Relaxed structures: Pbca HfO2(010) on P63mc CdSe(11-20)

2 cells of HfO2(010) on 1 of CdSe(11-20), with [101] along [0001]; the film is strained by +3.9% and −3.2% in the plane and +0.1% along its normal. The learned potential PET-MAD placed the film on the substrate, for up to three pairs of terminations. DFT then relaxed up to 6 Å on each side of the interface, with the rest of the substrate held and the rest of the film rigid, and the same atoms of each slab alone.

The interface (22 Cd, 32 Hf, 64 O and 22 Se atoms), relaxed in r2SCAN+rVV10:
140
Lattice="7.0487 0 0 0 7.4971 0 0 0 56" pbc="T T F"
Se 0.739 2.359 6.587
Se 4.264 5.131 6.587
Cd 3.142 2.926 7.283
Cd 6.669 4.565 7.282
Cd 7.027 1.241 8.829
Cd 3.5 6.252 8.828
Se 4.348 1.275 8.923
Se 0.823 6.218 8.922
Se 0.837 2.482 11.036
Se 4.361 5.013 11.037
Cd 3.493 2.511 11.103
Cd 7.017 4.984 11.103
Se 4.394 1.25 13.223
Cd 7.047 1.25 13.223
Se 0.87 6.248 13.223
Cd 3.523 6.248 13.223
Se 0.87 2.499 15.387
Cd 3.523 2.499 15.387
Se 4.394 4.998 15.387
Cd 7.047 4.998 15.387
Se 4.394 1.25 17.552
Cd 7.047 1.25 17.552
Se 0.87 6.248 17.552
Cd 3.523 6.248 17.552
Se 0.87 2.499 19.716
Cd 3.523 2.499 19.716
Se 4.394 4.998 19.716
Cd 7.047 4.998 19.716
Se 4.394 1.25 21.88
Cd 7.047 1.25 21.88
Se 0.87 6.248 21.88
Cd 3.523 6.248 21.88
Cd 3.506 2.59 23.961
Cd 7.008 4.951 23.985
Se 0.867 2.461 24.065
Se 4.362 5.077 24.104
Se 4.493 1.319 26.069
Cd 0.091 1.111 26.231
Se 0.825 6.101 26.192
Cd 3.445 6.414 26.253
Cd 3.527 2.838 27.921
Cd 6.801 4.62 28.115
Se 0.976 2.307 28.405
Se 4.193 5.29 28.505
O 3.802 2.081 29.984
O 0.144 5.89 29.964
O 2.411 7.296 30.086
O 6.027 3.529 30.247
Hf 2.131 1.483 30.965
Hf 5.63 5.25 31.081
Hf 1.766 5.733 31.115
Hf 5.305 1.964 31.246
O 1.862 3.686 31.924
O 5.381 7.418 31.944
O 0.245 1.666 31.982
O 3.735 5.436 31.992
O 3.623 1.705 32.508
O 0.127 5.459 32.503
O 1.862 7.318 32.502
O 5.373 3.593 32.588
Hf 0.285 3.451 33.364
Hf 3.477 3.754 33.402
Hf 3.782 7.197 33.381
Hf 7.031 7.491 33.397
O 6.321 1.72 34.317
O 2.798 5.479 34.333
O 1.905 2.688 34.356
O 5.433 6.433 34.351
O 3.665 0.789 35.117
O 0.143 4.542 35.108
O 1.024 7.343 35.144
O 4.522 3.586 35.164
Hf 1.992 1.579 36.076
Hf 5.27 1.858 36.077
Hf 5.517 5.328 36.076
Hf 1.746 5.607 36.077
O 0.094 1.767 37.01
O 1.948 3.569 36.992
O 3.618 5.515 37.01
O 5.472 7.317 36.992
O 5.459 3.57 37.448
O 1.935 7.319 37.448
O 3.605 1.767 37.464
O 0.081 5.515 37.464
Hf 0.036 0.006 38.382
Hf 0.284 3.48 38.38
Hf 3.561 3.754 38.382
Hf 3.808 7.229 38.38
O 5.404 0.798 39.334
O 0.996 1.747 39.321
O 1.88 4.546 39.334
O 4.52 5.495 39.321
O 3.642 2.669 40.109
O 6.279 3.62 40.122
O 0.117 6.418 40.109
O 2.755 7.368 40.122
Hf 2.047 1.605 41.064
Hf 5.325 1.884 41.062
Hf 5.571 5.354 41.064
Hf 1.801 5.633 41.062
O 0.173 1.693 41.996
O 1.843 3.642 41.979
O 3.698 5.442 41.996
O 5.367 7.391 41.979
O 5.382 3.643 42.434
O 1.858 7.391 42.434
O 3.711 1.696 42.451
O 0.187 5.445 42.451
Hf 0.231 3.455 43.368
Hf 3.508 3.729 43.366
Hf 3.756 7.204 43.368
Hf 7.032 7.478 43.366
O 6.309 1.72 44.303
O 1.914 2.667 44.331
O 2.785 5.468 44.303
O 5.439 6.415 44.331
O 3.684 0.818 45.094
O 4.582 3.608 45.125
O 0.159 4.566 45.094
O 1.057 7.357 45.125
Hf 2.042 1.566 46.065
Hf 5.247 1.899 46.061
Hf 5.567 5.315 46.065
Hf 1.723 5.647 46.061
O 0.094 1.7 46.906
O 1.881 3.571 46.904
O 3.618 5.449 46.906
O 5.406 7.319 46.904
O 3.612 1.828 47.505
O 5.512 3.564 47.532
O 0.088 5.577 47.505
O 1.988 7.313 47.532
Hf 7.03 0.17 48.316
Hf 0.422 3.388 48.34
Hf 3.506 3.919 48.316
Hf 3.947 7.137 48.34
O 0.73 1.707 49.324
O 4.254 5.456 49.324
O 5.398 0.426 49.4
O 1.873 4.174 49.4

The strained slab of Pbca HfO2(010) alone (32 Hf and 64 O atoms), relaxed in r2SCAN+rVV10:
96
Lattice="7.0487 0 0 0 7.4971 0 0 0 33.6" pbc="T T F"
O 3.634 2.336 7.151
O 6.061 3.571 7.233
O 0.11 6.085 7.152
O 2.538 7.319 7.233
Hf 2.185 1.505 8.18
Hf 5.265 2.033 8.21
Hf 5.709 5.254 8.18
Hf 1.741 5.781 8.21
O 0.229 1.683 9.014
O 1.848 3.7 9.03
O 3.754 5.432 9.014
O 5.372 7.449 9.03
O 3.643 1.69 9.627
O 5.377 3.57 9.624
O 0.118 5.439 9.627
O 1.852 7.319 9.624
Hf 7.01 0.017 10.465
Hf 0.277 3.438 10.46
Hf 3.486 3.766 10.465
Hf 3.801 7.186 10.46
O 6.34 1.726 11.405
O 1.916 2.685 11.431
O 2.816 5.475 11.405
O 5.441 6.433 11.431
O 3.672 0.783 12.2
O 4.541 3.586 12.224
O 0.147 4.531 12.2
O 1.017 7.334 12.224
Hf 1.994 1.576 13.155
Hf 5.272 1.855 13.155
Hf 5.518 5.325 13.155
Hf 1.748 5.604 13.155
O 0.095 1.764 14.089
O 1.949 3.566 14.07
O 3.62 5.512 14.089
O 5.474 7.314 14.07
O 3.607 1.764 14.543
O 5.461 3.567 14.527
O 0.083 5.512 14.543
O 1.936 7.316 14.527
Hf 0.038 0.003 15.46
Hf 0.285 3.477 15.459
Hf 3.562 3.751 15.46
Hf 3.809 7.226 15.459
O 5.406 0.795 16.413
O 0.997 1.744 16.4
O 1.882 4.543 16.413
O 4.521 5.492 16.4
O 3.643 2.667 17.187
O 6.281 3.617 17.201
O 0.119 6.415 17.187
O 2.757 7.365 17.201
Hf 2.048 1.603 18.142
Hf 5.327 1.881 18.14
Hf 5.572 5.351 18.142
Hf 1.803 5.63 18.14
O 0.175 1.69 19.075
O 1.845 3.639 19.058
O 3.699 5.439 19.075
O 5.369 7.388 19.058
O 3.712 1.693 19.53
O 5.384 3.64 19.513
O 0.188 5.442 19.53
O 1.86 7.388 19.513
Hf 0.233 3.452 20.446
Hf 3.509 3.726 20.445
Hf 3.757 7.201 20.446
Hf 7.034 7.475 20.445
O 6.311 1.717 21.381
O 1.916 2.664 21.41
O 2.786 5.466 21.381
O 5.44 6.412 21.41
O 3.685 0.815 22.173
O 4.583 3.606 22.204
O 0.161 4.563 22.173
O 1.059 7.354 22.204
Hf 2.044 1.563 23.144
Hf 5.249 1.896 23.139
Hf 5.568 5.312 23.144
Hf 1.725 5.644 23.139
O 0.096 1.697 23.985
O 1.883 3.568 23.983
O 3.62 5.446 23.985
O 5.407 7.316 23.983
O 3.614 1.825 24.584
O 5.514 3.561 24.61
O 0.089 5.574 24.584
O 1.989 7.31 24.61
Hf 7.032 0.167 25.394
Hf 0.424 3.385 25.419
Hf 3.507 3.916 25.394
Hf 3.948 7.134 25.419
O 0.731 1.704 26.402
O 4.256 5.453 26.402
O 5.399 0.423 26.478
O 1.875 4.171 26.478
